Relaxed structures from a DFT study of HfCl4 adsorbed on α-cristobalite SiO2(101) with 4.9 Si-CH3 per nm²

They can include metastable forms and reference structures, such as a clean host or a free molecule. Learned potentials proposed many of the starting structures, and made any amorphous part.

A slab (C8Cl4H32HfO56Si32), relaxed in r2SCAN+rVV10 with the first 40 atoms held:
133
Lattice="12.8567 0 0 -2.0524 12.6918 0 0 0 30" pbc="T T F"
H 7.08 2.814 5
H 3.353 5.987 5
H -0.375 9.16 5
H 8.755 12.333 5
H 1.73 0.184 5.474
H 10.859 3.357 5.474
H 7.132 6.53 5.474
H 3.405 9.703 5.474
O 5.86 1.102 6.332
O 2.133 4.275 6.332
O 11.262 7.448 6.332
O 7.535 10.621 6.332
Si 6.589 2.542 6.355
Si 2.862 5.715 6.355
Si -0.866 8.888 6.355
Si 8.264 12.061 6.355
Si 2.254 0.294 6.843
O 9.267 0.518 6.773
Si 11.383 3.467 6.843
O 5.539 3.691 6.773
Si 7.656 6.64 6.843
O 1.812 6.864 6.773
Si 3.929 9.813 6.843
O 10.941 10.037 6.773
O 0 2.816 6.898
O 9.129 5.989 6.898
O 5.402 9.162 6.898
O 1.675 12.335 6.898
Si 5.232 0.017 7.345
O 2.383 1.84 7.29
Si 1.505 3.19 7.345
O 11.512 5.013 7.29
Si 10.634 6.363 7.345
O 7.785 8.186 7.29
Si 6.907 9.536 7.345
O 4.058 11.358 7.29
O 7.806 2.577 7.414
O 4.078 5.75 7.414
O 0.351 8.923 7.414
O 9.48 12.096 7.414
Si 9.103 1.719 7.842
Si 5.375 4.892 7.84
Si 1.648 8.066 7.841
Si 10.777 11.239 7.841
O 10.408 2.672 7.865
O 6.68 5.846 7.865
O 2.954 9.018 7.865
O -0.774 12.191 7.865
O 5.273 0.629 8.844
O 1.548 3.804 8.842
O 10.674 6.975 8.843
O 6.96 10.164 8.836
O 8.891 1.121 9.323
O 5.162 4.286 9.317
O 1.435 7.472 9.324
O 10.567 10.637 9.321
Si 4.742 0.358 10.343
Si 1.017 3.531 10.341
Si 10.146 6.701 10.343
O 5.664 8.452 10.316
Si 6.418 9.88 10.328
O 0.266 2.103 10.367
O 9.397 5.272 10.371
O 1.934 11.625 10.368
O 11.006 0.587 10.82
Si 9.542 1.266 10.793
O 3.716 1.527 10.774
O 7.278 3.757 10.817
Si 5.817 4.44 10.783
O -0.018 4.694 10.768
O 3.551 6.939 10.818
Si 2.085 7.619 10.793
O 9.11 7.862 10.773
O -0.18 10.103 10.827
Si -1.642 10.786 10.791
O 5.38 11.035 10.762
O 9.692 2.815 11.235
O 5.976 5.997 11.197
O 2.239 9.168 11.238
O -1.486 12.337 11.225
Si 12.495 0.975 11.348
Si 5.05 7.327 11.305
O 5.957 0.386 11.415
O 2.23 3.566 11.413
Si 8.765 4.146 11.352
O 11.361 6.737 11.413
O 7.619 9.894 11.414
Si 1.308 10.498 11.354
O 8.574 0.508 11.839
O 4.846 3.705 11.84
O 1.121 6.861 11.839
O 10.238 10.04 11.837
Si 3.55 2.727 11.859
Si -0.18 5.89 11.856
Si 8.945 9.061 11.857
Si 5.221 12.23 11.854
C 12.413 1.542 13.102
C 8.67 4.716 13.104
C 5.005 7.906 13.058
C 1.219 11.08 13.102
H 11.585 2.243 13.223
H 7.839 5.416 13.218
H 4.171 8.594 13.205
H 0.403 11.798 13.204
H 0.468 2.043 13.428
H 9.579 5.22 13.436
H 5.922 8.404 13.371
H 2.136 11.568 13.434
C 3.381 2.099 13.581
C -0.356 5.253 13.574
C 8.778 8.434 13.581
C 5.052 11.583 13.569
H 2.587 1.359 13.678
H 11.709 4.509 13.658
H 4.858 7.024 13.689
H 7.996 7.681 13.679
H 4.242 10.86 13.663
H 12.232 0.693 13.766
H 8.485 3.869 13.768
H 1.015 10.243 13.772
H 4.316 1.632 13.896
H 0.579 4.786 13.891
H 9.72 7.981 13.898
H 5.978 11.088 13.869
H 3.171 2.921 14.269
H -0.574 6.067 14.269
H 8.552 9.252 14.269
H 4.866 12.396 14.275
Cl 2.015 7.735 15.175
Cl 4.795 5.198 15.78
Hf 3.867 7.207 16.442
Cl 5.419 8.912 16.466
Cl 3.142 6.929 18.604

A slab (C8Cl4H32HfO56Si32), relaxed in r2SCAN+rVV10 with the first 40 atoms held:
133
Lattice="12.8567 0 0 -2.0524 12.6918 0 0 0 30" pbc="T T F"
H 7.08 2.814 5
H 3.353 5.987 5
H -0.375 9.16 5
H 8.755 12.333 5
H 1.73 0.184 5.474
H 10.859 3.357 5.474
H 7.132 6.53 5.474
H 3.405 9.703 5.474
O 5.86 1.102 6.332
O 2.133 4.275 6.332
O 11.262 7.448 6.332
O 7.535 10.621 6.332
Si 6.589 2.542 6.355
Si 2.862 5.715 6.355
Si -0.866 8.888 6.355
Si 8.264 12.061 6.355
Si 2.254 0.294 6.843
O 9.267 0.518 6.773
Si 11.383 3.467 6.843
O 5.539 3.691 6.773
Si 7.656 6.64 6.843
O 1.812 6.864 6.773
Si 3.929 9.813 6.843
O 10.941 10.037 6.773
O 0 2.816 6.898
O 9.129 5.989 6.898
O 5.402 9.162 6.898
O 1.675 12.335 6.898
Si 5.232 0.017 7.345
O 2.383 1.84 7.29
Si 1.505 3.19 7.345
O 11.512 5.013 7.29
Si 10.634 6.363 7.345
O 7.785 8.186 7.29
Si 6.907 9.536 7.345
O 4.058 11.358 7.29
O 7.806 2.577 7.414
O 4.078 5.75 7.414
O 0.351 8.923 7.414
O 9.48 12.096 7.414
Si 9.103 1.719 7.842
Si 5.375 4.892 7.84
Si 1.648 8.066 7.841
Si 10.777 11.239 7.841
O 10.408 2.672 7.865
O 6.68 5.846 7.865
O 2.954 9.018 7.865
O -0.774 12.191 7.865
O 5.273 0.629 8.844
O 1.548 3.805 8.842
O 10.674 6.975 8.843
O 6.961 10.165 8.836
O 8.891 1.121 9.322
O 5.162 4.286 9.317
O 1.434 7.472 9.323
O 10.567 10.638 9.321
Si 4.745 0.356 10.345
Si 1.019 3.529 10.341
Si 10.148 6.699 10.343
O 5.668 8.449 10.312
Si 6.421 9.878 10.328
O 0.271 2.1 10.363
O 9.4 5.27 10.37
O 1.938 11.621 10.37
O 11.009 0.587 10.817
Si 9.544 1.264 10.792
O 3.718 1.523 10.777
O 7.28 3.756 10.815
Si 5.818 4.438 10.783
O -0.019 4.688 10.771
O 3.552 6.938 10.812
Si 2.086 7.617 10.792
O 9.111 7.858 10.775
O -0.178 10.103 10.824
Si -1.641 10.785 10.791
O 5.381 11.03 10.766
O 9.693 2.813 11.236
O 5.976 5.995 11.199
O 2.239 9.165 11.239
O -1.485 12.335 11.227
Si 12.497 0.975 11.346
Si 5.051 7.326 11.301
O 5.961 0.384 11.414
O 2.233 3.564 11.412
Si 8.766 4.144 11.351
O 11.364 6.736 11.412
O 7.622 9.892 11.413
Si 1.309 10.496 11.354
O 8.578 0.504 11.838
O 4.849 3.702 11.84
O 1.125 6.854 11.839
O 10.241 10.037 11.836
Si 3.552 2.725 11.86
Si -0.178 5.887 11.857
Si 8.947 9.059 11.858
Si 5.224 12.228 11.855
C 12.414 1.547 13.098
C 8.669 4.716 13.103
C 5.002 7.907 13.053
C 1.217 11.076 13.102
H 11.596 2.26 13.212
H 7.83 5.405 13.219
H 4.185 8.616 13.192
H 0.402 11.795 13.203
H 0.475 2.037 13.426
H 9.572 5.233 13.431
H 5.929 8.378 13.377
H 2.134 11.563 13.437
C 3.382 2.101 13.584
C -0.357 5.255 13.576
C 8.781 8.434 13.582
C 5.055 11.587 13.573
H 2.592 1.358 13.682
H 11.699 4.521 13.665
H 4.822 7.026 13.677
H 8.005 7.675 13.681
H 4.237 10.873 13.675
H 12.219 0.703 13.763
H 8.499 3.868 13.77
H 1.011 10.238 13.771
H 4.319 1.64 13.902
H 0.573 4.778 13.893
H 9.726 7.988 13.902
H 5.977 11.082 13.87
H 3.167 2.924 14.269
H -0.564 6.073 14.269
H 8.549 9.251 14.269
H 4.882 12.405 14.276
Cl 2.058 7.685 15.2
Cl 4.889 5.178 15.726
Hf 3.94 7.164 16.426
Cl 5.464 8.894 16.464
Cl 3.249 6.839 18.593

A slab (C8Cl4H32HfO56Si32), relaxed in r2SCAN+rVV10 with the first 40 atoms held:
133
Lattice="12.8567 0 0 -2.0524 12.6918 0 0 0 30" pbc="T T F"
H 7.08 2.814 5
H 3.353 5.987 5
H -0.375 9.16 5
H 8.755 12.333 5
H 1.73 0.184 5.474
H 10.859 3.357 5.474
H 7.132 6.53 5.474
H 3.405 9.703 5.474
O 5.86 1.102 6.332
O 2.133 4.275 6.332
O 11.262 7.448 6.332
O 7.535 10.621 6.332
Si 6.589 2.542 6.355
Si 2.862 5.715 6.355
Si -0.866 8.888 6.355
Si 8.264 12.061 6.355
Si 2.254 0.294 6.843
O 9.267 0.518 6.773
Si 11.383 3.467 6.843
O 5.539 3.691 6.773
Si 7.656 6.64 6.843
O 1.812 6.864 6.773
Si 3.929 9.813 6.843
O 10.941 10.037 6.773
O 0 2.816 6.898
O 9.129 5.989 6.898
O 5.402 9.162 6.898
O 1.675 12.335 6.898
Si 5.232 0.017 7.345
O 2.383 1.84 7.29
Si 1.505 3.19 7.345
O 11.512 5.013 7.29
Si 10.634 6.363 7.345
O 7.785 8.186 7.29
Si 6.907 9.536 7.345
O 4.058 11.358 7.29
O 7.806 2.577 7.414
O 4.078 5.75 7.414
O 0.351 8.923 7.414
O 9.48 12.096 7.414
Si 9.103 1.72 7.842
Si 5.375 4.892 7.84
Si 1.648 8.066 7.841
Si 10.778 11.239 7.842
O 10.408 2.672 7.865
O 6.68 5.846 7.865
O 2.954 9.018 7.865
O -0.774 12.191 7.865
O 5.272 0.63 8.843
O 1.552 3.806 8.841
O 10.676 6.981 8.841
O 6.958 10.158 8.838
O 8.893 1.124 9.324
O 5.162 4.289 9.318
O 1.431 7.47 9.322
O 10.568 10.639 9.322
Si 4.746 0.37 10.346
Si 1.02 3.54 10.341
Si 10.149 6.713 10.342
Si 6.422 9.893 10.335
O 0.269 2.113 10.372
O 9.398 5.286 10.371
O 5.662 8.469 10.351
O 1.938 11.636 10.384
O 11.01 0.597 10.819
Si 9.547 1.277 10.792
O 3.719 1.54 10.77
O 7.282 3.766 10.812
Si 5.82 4.448 10.783
O -0.014 4.707 10.758
O 3.552 6.939 10.804
Si 2.087 7.62 10.788
O 9.115 7.877 10.769
O -0.174 10.111 10.826
Si -1.637 10.793 10.791
O 5.39 11.059 10.755
O 9.7 2.829 11.226
O 5.978 6.006 11.198
O 2.245 9.171 11.224
O -1.481 12.345 11.222
Si 12.499 0.982 11.349
Si 8.768 4.156 11.348
Si 5.043 7.328 11.317
O 5.964 0.406 11.413
O 2.233 3.579 11.413
O 11.366 6.75 11.41
O 7.629 9.916 11.413
Si 1.314 10.499 11.357
O 8.58 0.528 11.844
O 4.851 3.715 11.843
O 1.126 6.867 11.844
O 10.247 10.048 11.842
Si 3.553 2.738 11.857
Si -0.177 5.898 11.851
Si 8.949 9.074 11.856
Si 5.228 12.249 11.851
C 12.416 1.543 13.104
C 8.665 4.728 13.099
C 4.956 7.869 13.082
C 1.231 11.052 13.115
H 11.603 2.262 13.223
H 7.839 5.435 13.201
H 4.126 8.562 13.228
H 0.406 11.757 13.239
H 0.48 2.022 13.439
H 9.573 5.227 13.44
H 5.871 8.345 13.438
H 2.144 11.546 13.448
C 3.386 2.106 13.579
H 11.662 4.551 13.649
C -0.359 5.244 13.562
C 8.771 8.441 13.576
H 4.252 10.857 13.64
C 5.054 11.59 13.56
H 2.595 1.362 13.675
H 4.767 6.972 13.68
H 7.976 7.701 13.668
H 12.212 0.695 13.763
H 8.465 3.885 13.765
H 0.55 4.71 13.848
H 1.044 10.199 13.772
H 4.324 1.641 13.891
H 9.703 7.97 13.894
H 5.983 11.1 13.861
H 3.172 2.926 14.269
H -0.508 6.056 14.277
H 8.557 9.259 14.268
H 4.854 12.393 14.273
Cl 2.713 6.063 15.522
Cl 6.495 6.055 16.001
Cl 4.525 9.295 16.422
Hf 4.494 7.003 16.648
Cl 4.209 6.541 18.881
